Relaxed surfaces of Ba5P32Th25La (P2/m)

Miller indices refer to the conventional cell with roughly a = 7.2 Å, b = 4.2 Å, c = 55.7 Å, beta = 92.6°. A slab's termination, or an adsorbate's site, needn't be the most stable one. Unless it was free, the lattice is the bulk crystal's, which may come from another functional.

A (001) slab (5 Ba, 1 La, 32 P and 25 Th atoms), relaxed in PBEsol with the first 52 atoms held:
63
Lattice="4.1581 0 0 0 7.1863 0 0 0 69.2112" pbc="T T F"
P 2.079 3.574 13.324
P 0 7.124 13.347
Th 0 2.36 15.019
Th 2.079 5.948 15.027
P 2.079 1.163 16.64
P 0 4.752 16.645
Th 2.079 3.556 18.285
Th 0 7.152 18.282
P 0 2.361 19.966
P 2.079 5.955 19.965
Th 2.079 1.165 21.638
Th 0 4.759 21.638
P 2.079 3.563 23.21
P 0 7.155 23.211
Ba 0 2.366 25.323
Ba 2.079 5.96 25.324
P 2.079 3.561 27.441
P 0 7.156 27.444
Th 2.079 1.166 29.014
Th 0 4.756 29.01
P 0 2.367 30.697
P 2.079 5.949 30.688
Th 2.079 3.559 32.381
Th 0 7.15 32.354
P 2.079 1.128 33.988
P 0 4.784 34.018
La 0 2.358 35.701
Th 2.079 5.951 35.701
P 2.079 3.588 37.414
P 0 7.119 37.384
Th 2.079 1.157 39.021
Th 0 4.752 39.048
P 0 2.349 40.705
P 2.079 5.953 40.713
Th 2.079 3.55 42.387
Th 0 7.146 42.392
P 2.079 1.155 43.96
P 0 4.746 43.958
Ba 0 2.35 46.079
Ba 2.079 5.943 46.078
P 2.079 1.153 48.192
P 0 4.747 48.191
Th 2.079 3.551 49.763
Th 0 7.144 49.764
P 0 2.355 51.436
P 2.079 5.947 51.437
Th 2.079 1.16 53.117
Th 0 4.75 53.119
P 2.079 3.553 54.762
P 0 7.151 54.757
Th 0 2.356 56.383
Th 2.079 5.955 56.374
Ba 0 0.027 8.304
P 2.079 5.981 10.046
P 0 2.327 10.154
Th 0 4.73 11.626
Th 2.079 1.184 11.694
P 2.079 1.161 57.998
P 0 4.757 57.993
Th 2.079 3.56 59.883
Th 0 7.15 59.886
P 0 2.364 61.152
P 2.079 5.956 61.156
